Relaxed structures: K(110) on C-ended WC(0001) (tungsten carbide structure)

The metal film is strained to fit the substrate, and the learned potential PET-MAD placed it. DFT then relaxed the substrate's upper half and the film's two nearest planes, with the rest of the film rigid.

The strained film alone (24 K atoms), relaxed in r2SCAN+rVV10:
24
Lattice="-2.9067 10.0691 0 -11.6268 0 0 0 0 31.654" pbc="T T F"
K -11.277 0.7 14.812
K -8.461 3.959 14.825
K -12.839 5.8 14.833
K -9.741 9.036 14.83
K -4.034 2.39 14.86
K -5.618 7.438 14.853
K -8.237 1.327 18.647
K -0.988 3.022 18.643
K -9.722 6.363 18.649
K -5.357 4.72 18.654
K -2.459 8.08 18.66
K -6.812 9.744 18.695
K -0.507 0.46 22.434
K -4.867 2.139 22.434
K -9.227 3.817 22.434
K -1.96 5.495 22.434
K -6.32 7.173 22.434
K -10.68 8.851 22.434
K -8.5 1.299 26.183
K -1.233 2.978 26.183
K -5.594 4.656 26.183
K -9.954 6.334 26.183
K -2.687 8.012 26.183
K -7.047 9.69 26.183

The substrate's slab alone (48 C and 48 W atoms), relaxed in r2SCAN+rVV10:
96
Lattice="-2.9067 10.0691 0 -11.6268 0 0 0 0 31.654" pbc="T T F"
W -8.72 0 5.5
W -5.814 0 5.5
W -2.907 0 5.5
W 0 0 5.5
W -10.174 2.517 5.5
W -7.267 2.517 5.5
W -4.36 2.517 5.5
W -1.453 2.517 5.5
W -11.627 5.034 5.5
W -8.72 5.034 5.5
W -5.814 5.034 5.5
W -2.907 5.034 5.5
W -13.08 7.551 5.5
W -10.174 7.551 5.5
W -7.267 7.551 5.5
W -4.36 7.551 5.5
C -11.627 1.678 6.859
C -8.72 1.678 6.859
C -5.814 1.678 6.859
C -2.907 1.678 6.859
C -10.174 4.195 6.859
C -7.267 4.195 6.859
C -4.36 4.195 6.859
C -1.454 4.195 6.859
C -11.627 6.712 6.859
C -8.72 6.712 6.859
C -5.814 6.712 6.859
C -2.907 6.712 6.859
C -13.08 9.23 6.859
C -10.174 9.23 6.859
C -7.267 9.23 6.859
C -4.36 9.23 6.859
W -8.72 0 8.296
W -5.813 0 8.296
W -2.907 0 8.296
W 0 0 8.296
W -10.173 2.517 8.296
W -7.267 2.517 8.296
W -4.36 2.517 8.296
W -1.453 2.517 8.296
W -11.627 5.035 8.296
W -8.72 5.035 8.296
W -5.813 5.035 8.296
W -2.907 5.035 8.296
W -13.08 7.552 8.296
W -10.173 7.552 8.296
W -7.267 7.552 8.296
W -4.36 7.552 8.296
C -11.626 1.677 9.666
C -8.72 1.677 9.666
C -5.813 1.677 9.666
C -2.906 1.677 9.666
C -10.173 4.194 9.666
C -7.266 4.194 9.666
C -4.36 4.194 9.666
C -1.453 4.194 9.666
C -11.626 6.711 9.666
C -8.72 6.711 9.666
C -5.813 6.711 9.666
C -2.906 6.711 9.666
C -13.08 9.229 9.666
C -10.173 9.229 9.666
C -7.266 9.229 9.666
C -4.36 9.229 9.666
W -8.721 0.001 11.189
W -5.815 0.001 11.189
W -2.908 0.001 11.189
W -0.001 0.001 11.189
W -10.175 2.518 11.189
W -7.268 2.518 11.189
W -4.361 2.518 11.189
W -1.455 2.518 11.189
W -11.628 5.036 11.189
W -8.721 5.036 11.189
W -5.815 5.036 11.189
W -2.908 5.036 11.189
W -13.081 7.553 11.189
W -10.175 7.553 11.189
W -7.268 7.553 11.189
W -4.361 7.553 11.189
C -11.631 1.683 12.275
C -8.724 1.683 12.275
C -5.817 1.683 12.275
C -2.91 1.683 12.275
C -10.177 4.201 12.275
C -7.271 4.201 12.275
C -4.364 4.201 12.275
C -1.457 4.201 12.275
C -11.631 6.718 12.275
C -8.724 6.718 12.275
C -5.817 6.718 12.275
C -2.91 6.718 12.275
C -13.084 9.235 12.275
C -10.177 9.235 12.275
C -7.27 9.235 12.275
C -4.364 9.235 12.275

The strained film alone (24 K atoms), relaxed in r2SCAN+rVV10:
24
Lattice="-2.9067 10.0691 0 -11.6268 0 0 0 0 31.654" pbc="T T F"
K -11.653 0.875 14.552
K -4.387 2.553 14.552
K -8.747 4.231 14.552
K -13.107 5.909 14.552
K -5.84 7.587 14.552
K -10.2 9.265 14.552
K -3.66 0.042 18.398
K -8.02 1.72 18.398
K -12.38 3.398 18.398
K -5.113 5.076 18.398
K -9.473 6.755 18.398
K -13.833 8.433 18.398
K -11.654 0.879 22.098
K -4.387 2.557 22.098
K -8.747 4.235 22.098
K -13.107 5.914 22.098
K -5.841 7.592 22.098
K -10.201 9.27 22.098
K -3.661 0.04 25.847
K -8.021 1.718 25.847
K -12.381 3.396 25.847
K -5.114 5.074 25.847
K -9.474 6.753 25.847
K -13.834 8.431 25.847
